Relaxed surfaces of B2O3 (Cmc21)

Miller indices refer to the conventional cell with roughly a = 7.8 Å, b = 4.6 Å, c = 4.1 Å. A slab's termination, or an adsorbate's site, needn't be the most stable one. Unless it was free, the lattice is the bulk crystal's, which may come from another functional.

A (010) slab (20 B and 30 O atoms), relaxed in r2SCAN+rVV10:
50
Lattice="4.1238 0 0 0 7.7902 0 0 0 23.4648" pbc="T T F"
O 0.363 2.294 6.628
O 0.363 5.496 6.628
O 2.156 3.895 6.67
B 1.608 2.677 6.909
B 1.608 5.113 6.909
O 4.039 0 7.099
B 3.869 1.32 7.477
B 3.869 6.471 7.477
O 2.399 1.726 7.67
O 2.399 6.064 7.67
O 0.338 1.584 8.914
O 0.338 6.206 8.914
B 1.783 1.284 9.015
B 1.783 6.506 9.015
O 2.124 0 9.356
O 0.023 3.895 9.407
B 3.865 2.6 9.84
B 3.865 5.19 9.84
O 2.407 2.275 9.982
O 2.407 5.515 9.982
O 0.345 2.291 11.192
O 0.345 5.499 11.192
B 1.799 2.612 11.322
B 1.799 5.179 11.322
O 0.033 0 11.731
O 2.095 3.895 11.734
B 3.861 1.283 12.143
B 3.861 6.507 12.143
O 2.407 1.604 12.273
O 2.407 6.186 12.273
O 0.345 1.62 13.483
O 0.345 6.17 13.483
B 1.803 1.295 13.625
B 1.803 6.495 13.625
O 2.085 0 14.058
O 0.062 3.895 14.109
B 3.845 2.611 14.45
B 3.845 5.179 14.45
O 2.4 2.311 14.551
O 2.4 5.479 14.551
O 0.337 2.169 15.795
O 0.337 5.621 15.795
B 1.807 2.575 15.988
B 1.807 5.215 15.988
O 1.977 3.895 16.366
B 3.67 1.218 16.556
B 3.67 6.572 16.556
O 0.094 0 16.795
O 2.425 1.601 16.837
O 2.425 6.19 16.837

A (110) slab (12 B and 18 O atoms), relaxed in r2SCAN+rVV10:
30
Lattice="4.1238 0 0 0 4.5226 0 0 0 23.7803" pbc="T T F"
O 2.433 1.116 6.651
B 3.681 1.483 6.975
O 0.061 2.723 6.96
O 0.348 0.451 7.565
B 1.811 0.704 7.865
B 3.855 3.661 7.945
O 2.411 3.848 8.223
O 2.02 1.559 8.959
B 1.791 2.894 9.22
O 0.342 3.287 9.268
O 2.403 3.278 10.546
B 3.848 3.643 10.604
O 0.007 0.432 10.908
O 0.339 2.671 11.58
B 3.849 1.331 11.911
B 1.787 2.893 11.87
O 2.401 1.553 12.2
O 2.068 3.793 12.872
B 1.786 0.582 13.177
O 0.341 0.946 13.234
O 2.404 0.938 14.512
B 3.853 1.331 14.56
O 4.082 2.665 14.821
O 0.349 0.377 15.557
B 1.793 0.563 15.835
B 3.873 3.521 15.916
O 2.41 3.773 16.216
O 2.123 1.502 16.82
B 1.619 2.742 16.805
O 0.371 3.109 17.129

A (100) slab (12 B and 18 O atoms), relaxed in r2SCAN+rVV10:
30
Lattice="4.1238 0 0 0 4.5965 0 0 0 24.2049" pbc="T T F"
O 0.419 1.772 6.505
O 2.48 2.825 6.505
B 1.66 1.903 7.052
B 3.722 2.693 7.052
O 2.05 1.2 8.175
O 4.112 3.397 8.175
B 1.794 1.556 9.486
B 3.856 3.04 9.486
O 0.346 1.7 9.836
O 2.408 2.897 9.836
O 2.41 0.596 10.462
O 0.348 4 10.462
B 3.856 0.737 10.812
B 1.794 3.859 10.812
O 0.007 1.131 12.102
O 2.069 3.465 12.102
B 3.856 0.737 13.393
B 1.794 3.859 13.393
O 2.41 0.596 13.743
O 0.348 4 13.743
O 0.346 1.7 14.369
O 2.408 2.897 14.369
B 1.794 1.556 14.718
B 3.856 3.04 14.718
O 2.05 1.2 16.03
O 4.112 3.397 16.03
B 1.66 1.903 17.153
B 3.722 2.693 17.153
O 0.419 1.772 17.7
O 2.48 2.825 17.7

A (310) slab (20 B and 30 O atoms), relaxed in r2SCAN+rVV10:
50
Lattice="4.1238 0 0 0 7.9189 0 0 0 25.6333" pbc="T T F"
O 2.474 7.312 6.575
O 0.409 6.423 7.144
B 3.711 7.496 7.119
B 1.652 6.831 7.531
O 4.102 0.771 7.691
O 2.436 3.576 8.891
O 2.048 6.838 8.851
B 3.843 1.175 8.989
O 0.354 2.522 9.285
O 2.411 1.234 9.377
B 3.687 3.715 9.355
B 1.804 2.607 9.718
B 1.8 7.839 9.778
O 0.353 0.229 10.006
O 0.069 4.769 10.012
O 1.99 2.8 11.102
O 2.416 7.487 11.105
B 3.871 5.123 11.327
B 3.862 7.784 11.329
O 2.418 5.149 11.65
O 0.356 6.44 11.678
B 1.786 3.802 12.017
B 1.805 6.478 12.046
O 0.019 0.833 12.266
O 0.351 4.133 12.29
O 2.413 3.446 13.343
O 2.081 6.745 13.367
B 3.866 1.1 13.587
B 3.847 3.776 13.616
O 2.418 1.138 13.955
O 0.356 2.43 13.984
B 1.809 2.455 14.306
B 1.8 7.713 14.305
O 0.354 0.091 14.529
O 4.052 4.778 14.531
O 2.131 2.809 15.621
O 2.414 7.35 15.627
B 3.866 4.972 15.915
B 3.862 7.658 15.855
B 1.625 3.863 16.279
O 2.416 5.057 16.348
O 0.349 6.344 16.256
B 1.781 6.404 16.645
O 0.374 4.003 16.742
O 4.109 0.741 16.783
O 2.04 6.807 17.943
B 3.714 0.747 18.102
B 1.649 0.083 18.514
O 2.471 1.156 18.489
O 0.412 0.267 19.059
